Relaxed structures from a DFT study of atomic H adsorbed on Si(100)-(2×1), with one OH and one H on each dimer, and every OH on the same side of the row

They can include metastable forms and reference structures, such as a clean host or a free molecule. Learned potentials proposed many of the starting structures, and made any amorphous part.

A slab (H25O4Si56, net moment 1 μB), relaxed in r2SCAN+rVV10 with the first 32 atoms held:
85
Lattice="10.8715 0 0 0 10.8715 0 0 0 28" pbc="T T F"
H 0.806 0.806 5.006
H 6.239 0.804 5
H 1.912 1.912 5.006
H 7.35 1.914 5
H 3.524 3.524 5.006
H 8.957 3.522 5
H 4.63 4.63 5.006
H 10.068 4.632 5
H 0.804 6.239 5
H 6.242 6.242 5.006
H 7.348 7.348 5.006
H 1.914 7.35 5
H 3.522 8.957 5
H 8.959 8.959 5.006
H 4.632 10.068 5
H 10.066 10.066 5.006
Si 0 0 5.928
Si 5.436 0 5.928
Si 2.718 2.718 5.928
Si 8.154 2.718 5.928
Si 0 5.436 5.928
Si 5.436 5.436 5.928
Si 2.718 8.154 5.928
Si 8.154 8.154 5.928
Si 4.077 1.359 7.287
Si 9.513 1.359 7.287
Si 1.359 4.077 7.287
Si 6.795 4.077 7.287
Si 4.077 6.795 7.287
Si 9.513 6.795 7.287
Si 1.359 9.513 7.287
Si 6.795 9.513 7.287
Si 10.848 2.745 8.642
Si 8.173 5.423 8.641
Si 2.703 5.455 8.643
Si 0.006 8.138 8.638
Si 5.415 8.179 8.644
Si 2.748 10.85 8.639
Si 8.13 0.02 8.652
Si 5.462 2.683 8.651
Si 1.371 1.367 9.906
Si 4.089 4.078 9.925
Si 6.804 6.811 9.926
Si 9.498 9.504 9.939
Si 6.789 1.337 10.106
Si 9.509 4.088 10.073
Si 1.347 6.795 10.051
Si 4.085 9.517 10.082
Si 2.737 2.707 11.241
Si 5.456 5.45 11.242
Si 0.021 10.868 11.212
Si 8.154 8.139 11.288
Si 2.691 8.167 11.439
Si 8.142 2.74 11.468
Si 0.013 5.438 11.466
Si 5.443 10.832 11.533
Si 4.04 6.666 12.62
Si 9.606 1.315 12.66
Si 4.02 1.431 12.742
Si 1.428 3.995 12.71
Si 6.73 4.176 12.743
Si 9.481 6.857 12.742
Si 1.298 9.596 12.715
Si 6.867 9.386 12.819
Si 2.217 0.513 13.939
Si 0.491 2.208 13.93
Si 4.935 3.24 13.944
Si 3.199 4.924 13.943
Si 10.389 8.68 13.936
Si 8.702 10.418 13.889
Si 7.781 5.852 14.021
Si 6.524 7.806 14.603
H 5.102 7.567 15
H 2.566 0.138 15.343
H 8.318 5.291 15.298
H 10.759 8.345 15.343
O 8.236 0.023 15.432
H 5.296 2.883 15.35
O 10.783 2.562 15.452
O 2.642 5.299 15.466
H 8.794 0.689 15.85
O 7.339 8.328 15.939
H 0.426 3.189 15.97
H 3.222 5.832 16.018
H 7.549 9.27 16.04

A slab (H25O4Si56, net moment 1 μB), relaxed in r2SCAN+rVV10 with the first 32 atoms held:
85
Lattice="10.8715 0 0 0 10.8715 0 0 0 28" pbc="T T F"
H 0.806 0.806 5.006
H 6.239 0.804 5
H 1.912 1.912 5.006
H 7.35 1.914 5
H 3.524 3.524 5.006
H 8.957 3.522 5
H 4.63 4.63 5.006
H 10.068 4.632 5
H 0.804 6.239 5
H 6.242 6.242 5.006
H 7.348 7.348 5.006
H 1.914 7.35 5
H 3.522 8.957 5
H 8.959 8.959 5.006
H 4.632 10.068 5
H 10.066 10.066 5.006
Si 0 0 5.928
Si 5.436 0 5.928
Si 2.718 2.718 5.928
Si 8.154 2.718 5.928
Si 0 5.436 5.928
Si 5.436 5.436 5.928
Si 2.718 8.154 5.928
Si 8.154 8.154 5.928
Si 4.077 1.359 7.287
Si 9.513 1.359 7.287
Si 1.359 4.077 7.287
Si 6.795 4.077 7.287
Si 4.077 6.795 7.287
Si 9.513 6.795 7.287
Si 1.359 9.513 7.287
Si 6.795 9.513 7.287
Si 8.148 0.018 8.643
Si 5.447 2.702 8.642
Si 10.846 2.743 8.648
Si 2.702 5.441 8.642
Si 8.177 5.412 8.642
Si 0.017 8.144 8.643
Si 5.412 8.178 8.643
Si 2.736 10.853 8.645
Si 1.355 1.362 9.929
Si 6.794 6.792 9.915
Si 6.806 1.368 10.044
Si 4.059 4.056 9.953
Si 1.353 6.785 10.044
Si 9.533 9.532 9.955
Si 9.51 4.079 10.086
Si 4.074 9.518 10.078
Si 5.446 5.421 11.238
Si 8.164 8.143 11.233
Si 0.032 0.025 11.299
Si 2.696 2.683 11.294
Si 5.465 0.014 11.439
Si 2.709 8.125 11.438
Si 8.137 2.713 11.469
Si 0.009 5.45 11.464
Si 9.55 1.299 12.746
Si 4.062 1.419 12.731
Si 1.416 4.027 12.74
Si 6.727 4.147 12.738
Si 4.143 6.719 12.695
Si 9.441 6.861 12.728
Si 6.859 9.438 12.691
Si 1.306 9.53 12.728
Si 7.633 5.958 13.934
Si 5.917 7.659 13.916
Si 10.359 8.653 13.946
Si 8.623 10.352 13.945
Si 2.666 0.055 13.981
Si 4.932 3.237 13.958
Si 3.213 4.955 13.953
Si 10.868 2.712 14.084
O 9.763 3.662 14.889
H 0.797 1.934 15.082
H 3.317 10.273 15.155
H 5.301 2.87 15.358
H 10.115 4.369 15.439
H 7.947 5.66 15.363
H 10.716 8.285 15.351
O 2.717 5.407 15.474
O 5.401 8.037 15.456
O 8.04 10.677 15.474
H 3.27 6.061 15.914
H 5.923 8.701 15.918
H 8.546 0.419 16.012

A slab (H25O4Si56, net moment 1 μB), relaxed in r2SCAN+rVV10 with the first 32 atoms held:
85
Lattice="10.8715 0 0 0 10.8715 0 0 0 28" pbc="T T F"
H 0.806 0.806 5.006
H 6.239 0.804 5
H 1.912 1.912 5.006
H 7.35 1.914 5
H 3.524 3.524 5.006
H 8.957 3.522 5
H 4.63 4.63 5.006
H 10.068 4.632 5
H 0.804 6.239 5
H 6.242 6.242 5.006
H 7.348 7.348 5.006
H 1.914 7.35 5
H 3.522 8.957 5
H 8.959 8.959 5.006
H 4.632 10.068 5
H 10.066 10.066 5.006
Si 0 0 5.928
Si 5.436 0 5.928
Si 2.718 2.718 5.928
Si 8.154 2.718 5.928
Si 0 5.436 5.928
Si 5.436 5.436 5.928
Si 2.718 8.154 5.928
Si 8.154 8.154 5.928
Si 4.077 1.359 7.287
Si 9.513 1.359 7.287
Si 1.359 4.077 7.287
Si 6.795 4.077 7.287
Si 4.077 6.795 7.287
Si 9.513 6.795 7.287
Si 1.359 9.513 7.287
Si 6.795 9.513 7.287
Si 8.13 0.025 8.643
Si 5.454 2.699 8.645
Si 10.866 2.736 8.643
Si 8.165 5.42 8.642
Si 2.692 5.461 8.648
Si 0.024 8.13 8.642
Si 5.419 8.16 8.642
Si 2.735 10.862 8.643
Si 4.072 4.08 9.929
Si 9.511 9.51 9.915
Si 1.379 1.379 9.955
Si 9.523 4.086 10.044
Si 6.777 6.774 9.953
Si 4.071 9.503 10.044
Si 6.792 1.364 10.077
Si 1.356 6.796 10.087
Si 8.163 8.139 11.238
Si 0.01 10.861 11.232
Si 2.749 2.743 11.299
Si 5.414 5.401 11.293
Si 8.182 2.732 11.438
Si 5.427 10.843 11.438
Si 10.854 5.431 11.469
Si 2.726 8.168 11.464
Si 9.576 1.285 12.69
Si 4.023 1.377 12.728
Si 1.396 4.017 12.747
Si 6.779 4.137 12.731
Si 4.134 6.745 12.739
Si 9.445 6.865 12.739
Si 6.86 9.438 12.695
Si 1.287 9.579 12.728
Si 2.205 0.5 13.946
Si 0.469 2.197 13.945
Si 10.349 8.678 13.935
Si 8.634 10.379 13.916
Si 5.38 2.777 13.98
Si 7.65 5.955 13.958
Si 5.93 7.673 13.952
Si 2.712 5.434 14.084
O 1.605 6.389 14.881
H 3.509 4.659 15.087
H 6.022 2.133 15.164
H 2.562 0.13 15.35
H 8.018 5.588 15.358
H 1.956 7.099 15.427
H 10.663 8.381 15.364
O 10.756 2.52 15.474
O 5.432 8.124 15.474
O 8.119 10.759 15.456
H 8.643 0.549 15.917
H 5.987 8.774 15.916
H 0.394 3.128 16.016

A slab (H25O4Si56, net moment 1 μB), relaxed in r2SCAN+rVV10 with the first 32 atoms held:
85
Lattice="10.8715 0 0 0 10.8715 0 0 0 28" pbc="T T F"
H 0.806 0.806 5.006
H 6.239 0.804 5
H 1.912 1.912 5.006
H 7.35 1.914 5
H 3.524 3.524 5.006
H 8.957 3.522 5
H 4.63 4.63 5.006
H 10.068 4.632 5
H 0.804 6.239 5
H 6.242 6.242 5.006
H 7.348 7.348 5.006
H 1.914 7.35 5
H 3.522 8.957 5
H 8.959 8.959 5.006
H 4.632 10.068 5
H 10.066 10.066 5.006
Si 0 0 5.928
Si 5.436 0 5.928
Si 2.718 2.718 5.928
Si 8.154 2.718 5.928
Si 0 5.436 5.928
Si 5.436 5.436 5.928
Si 2.718 8.154 5.928
Si 8.154 8.154 5.928
Si 4.077 1.359 7.287
Si 9.513 1.359 7.287
Si 1.359 4.077 7.287
Si 6.795 4.077 7.287
Si 4.077 6.795 7.287
Si 9.513 6.795 7.287
Si 1.359 9.513 7.287
Si 6.795 9.513 7.287
Si 8.13 0.025 8.643
Si 5.45 2.705 8.647
Si 10.851 2.739 8.644
Si 8.178 5.411 8.641
Si 2.696 5.459 8.646
Si 0.026 8.13 8.641
Si 5.414 8.175 8.643
Si 2.739 10.848 8.643
Si 1.356 1.355 9.924
Si 4.072 4.086 9.939
Si 6.795 6.789 9.917
Si 9.518 9.514 9.912
Si 6.791 1.367 10.074
Si 9.517 4.079 10.08
Si 1.363 6.797 10.084
Si 4.07 9.505 10.079
Si 8.174 8.137 11.219
Si 0.009 10.855 11.243
Si 2.716 2.71 11.251
Si 5.438 5.445 11.257
Si 5.43 0 11.46
Si 8.152 2.723 11.473
Si 0.007 5.436 11.481
Si 2.72 8.148 11.493
Si 9.572 1.279 12.708
Si 4.009 1.419 12.728
Si 1.421 4.002 12.74
Si 6.732 4.151 12.73
Si 9.448 6.863 12.727
Si 6.87 9.435 12.672
Si 1.291 9.572 12.741
Si 4.144 6.73 12.757
Si 2.207 0.507 13.935
Si 0.476 2.199 13.942
Si 4.946 3.206 13.941
Si 3.249 4.898 13.909
Si 7.657 5.944 13.944
Si 5.96 7.669 13.932
Si 10.355 8.665 13.939
Si 8.631 10.36 13.922
H 2.565 0.16 15.348
H 5.322 2.825 15.335
H 8.025 5.587 15.348
O 2.688 7.914 15.41
H 10.687 8.312 15.354
O 8.057 10.72 15.448
O 10.785 2.536 15.476
O 5.516 8.167 15.471
H 3.617 8.102 15.624
H 2.195 8.664 15.754
H 6.083 8.844 15.858
H 8.584 0.472 15.958
H 0.475 3.089 16.027

A slab (H25O4Si56, net moment 1 μB), relaxed in r2SCAN+rVV10 with the first 32 atoms held:
85
Lattice="10.8715 0 0 0 10.8715 0 0 0 28" pbc="T T F"
H 0.806 0.806 5.006
H 6.239 0.804 5
H 1.912 1.912 5.006
H 7.35 1.914 5
H 3.524 3.524 5.006
H 8.957 3.522 5
H 4.63 4.63 5.006
H 10.068 4.632 5
H 0.804 6.239 5
H 6.242 6.242 5.006
H 7.348 7.348 5.006
H 1.914 7.35 5
H 3.522 8.957 5
H 8.959 8.959 5.006
H 4.632 10.068 5
H 10.066 10.066 5.006
Si 0 0 5.928
Si 5.436 0 5.928
Si 2.718 2.718 5.928
Si 8.154 2.718 5.928
Si 0 5.436 5.928
Si 5.436 5.436 5.928
Si 2.718 8.154 5.928
Si 8.154 8.154 5.928
Si 4.077 1.359 7.287
Si 9.513 1.359 7.287
Si 1.359 4.077 7.287
Si 6.795 4.077 7.287
Si 4.077 6.795 7.287
Si 9.513 6.795 7.287
Si 1.359 9.513 7.287
Si 6.795 9.513 7.287
Si 8.129 0.026 8.642
Si 5.45 2.707 8.648
Si 10.85 2.739 8.644
Si 8.177 5.41 8.641
Si 2.696 5.459 8.646
Si 0.028 8.13 8.641
Si 5.414 8.174 8.643
Si 2.738 10.847 8.644
Si 1.357 1.357 9.923
Si 4.071 4.087 9.94
Si 6.793 6.788 9.918
Si 9.518 9.515 9.909
Si 6.792 1.369 10.074
Si 9.514 4.077 10.081
Si 1.364 6.794 10.083
Si 4.074 9.507 10.079
Si 8.176 8.136 11.214
Si 0.003 10.861 11.239
Si 2.718 2.71 11.25
Si 5.438 5.444 11.264
Si 5.431 0.006 11.46
Si 8.15 2.723 11.479
Si 0.008 5.432 11.477
Si 2.723 8.146 11.491
Si 9.573 1.28 12.718
Si 4.012 1.424 12.731
Si 1.422 4 12.736
Si 6.726 4.149 12.742
Si 9.452 6.862 12.72
Si 6.875 9.438 12.663
Si 1.291 9.579 12.729
Si 4.148 6.73 12.768
Si 2.216 0.501 13.938
Si 0.485 2.196 13.944
Si 3.239 4.9 13.924
Si 7.657 5.951 13.935
Si 5.968 7.683 13.934
Si 10.365 8.659 13.934
Si 8.634 10.351 13.922
Si 4.934 3.212 13.956
H 2.575 0.136 15.343
H 5.309 2.817 15.344
H 8.037 5.603 15.341
H 10.719 8.294 15.34
O 8.04 10.691 15.445
O 10.8 2.537 15.48
O 5.589 8.195 15.486
H 6.105 8.948 15.797
H 8.579 0.402 15.989
H 0.529 3.022 16.052
O 5.064 5.598 16.447
H 5.229 6.552 16.4
H 5.913 5.215 16.684

A slab (H24O4Si56), relaxed in r2SCAN+rVV10 with the first 32 atoms held:
84
Lattice="10.8715 0 0 0 10.8715 0 0 0 28" pbc="T T F"
H 0.806 0.806 5.006
H 6.239 0.804 5
H 1.912 1.912 5.006
H 7.35 1.914 5
H 3.524 3.524 5.006
H 8.957 3.522 5
H 4.63 4.63 5.006
H 10.068 4.632 5
H 0.804 6.239 5
H 6.242 6.242 5.006
H 7.348 7.348 5.006
H 1.914 7.35 5
H 3.522 8.957 5
H 8.959 8.959 5.006
H 4.632 10.068 5
H 10.066 10.066 5.006
Si 0 0 5.928
Si 5.436 0 5.928
Si 2.718 2.718 5.928
Si 8.154 2.718 5.928
Si 0 5.436 5.928
Si 5.436 5.436 5.928
Si 2.718 8.154 5.928
Si 8.154 8.154 5.928
Si 4.077 1.359 7.287
Si 9.513 1.359 7.287
Si 1.359 4.077 7.287
Si 6.795 4.077 7.287
Si 4.077 6.795 7.287
Si 9.513 6.795 7.287
Si 1.359 9.513 7.287
Si 6.795 9.513 7.287
Si 8.137 0.02 8.647
Si 5.455 2.699 8.643
Si 10.848 2.741 8.64
Si 8.173 5.414 8.641
Si 2.698 5.454 8.646
Si 0.019 8.14 8.644
Si 5.413 8.177 8.643
Si 2.74 10.847 8.645
Si 1.351 1.358 9.916
Si 4.072 4.067 9.934
Si 6.792 6.792 9.921
Si 9.523 9.523 9.941
Si 6.789 1.356 10.071
Si 9.512 4.075 10.074
Si 1.366 6.806 10.069
Si 4.079 9.511 10.082
Si 2.733 2.667 11.247
Si 5.442 5.424 11.245
Si 8.168 8.137 11.235
Si 0.036 10.869 11.27
Si 5.435 0.006 11.477
Si 8.141 2.721 11.465
Si 10.87 5.451 11.452
Si 2.715 8.158 11.481
Si 9.537 1.257 12.716
Si 1.468 4.038 12.667
Si 6.722 4.138 12.736
Si 4.149 6.721 12.723
Si 9.455 6.863 12.733
Si 6.865 9.427 12.702
Si 3.97 1.368 12.761
Si 1.351 9.624 12.763
Si 0.279 2.456 13.908
Si 4.93 3.186 13.933
Si 3.235 4.92 13.948
Si 7.659 5.934 13.94
Si 5.941 7.645 13.944
Si 10.409 8.655 13.929
Si 8.645 10.319 13.955
Si 2.593 0.129 14.282
H 1.399 1.331 14.349
H 5.296 2.85 15.343
H 8.022 5.571 15.344
H 10.739 8.287 15.341
O 10.609 2.949 15.384
O 2.648 5.283 15.464
O 5.428 8.044 15.475
O 8.076 10.67 15.481
H 0.266 3.622 15.827
H 5.932 8.73 15.925
H 8.629 0.357 16.036
H 3.166 5.908 15.982
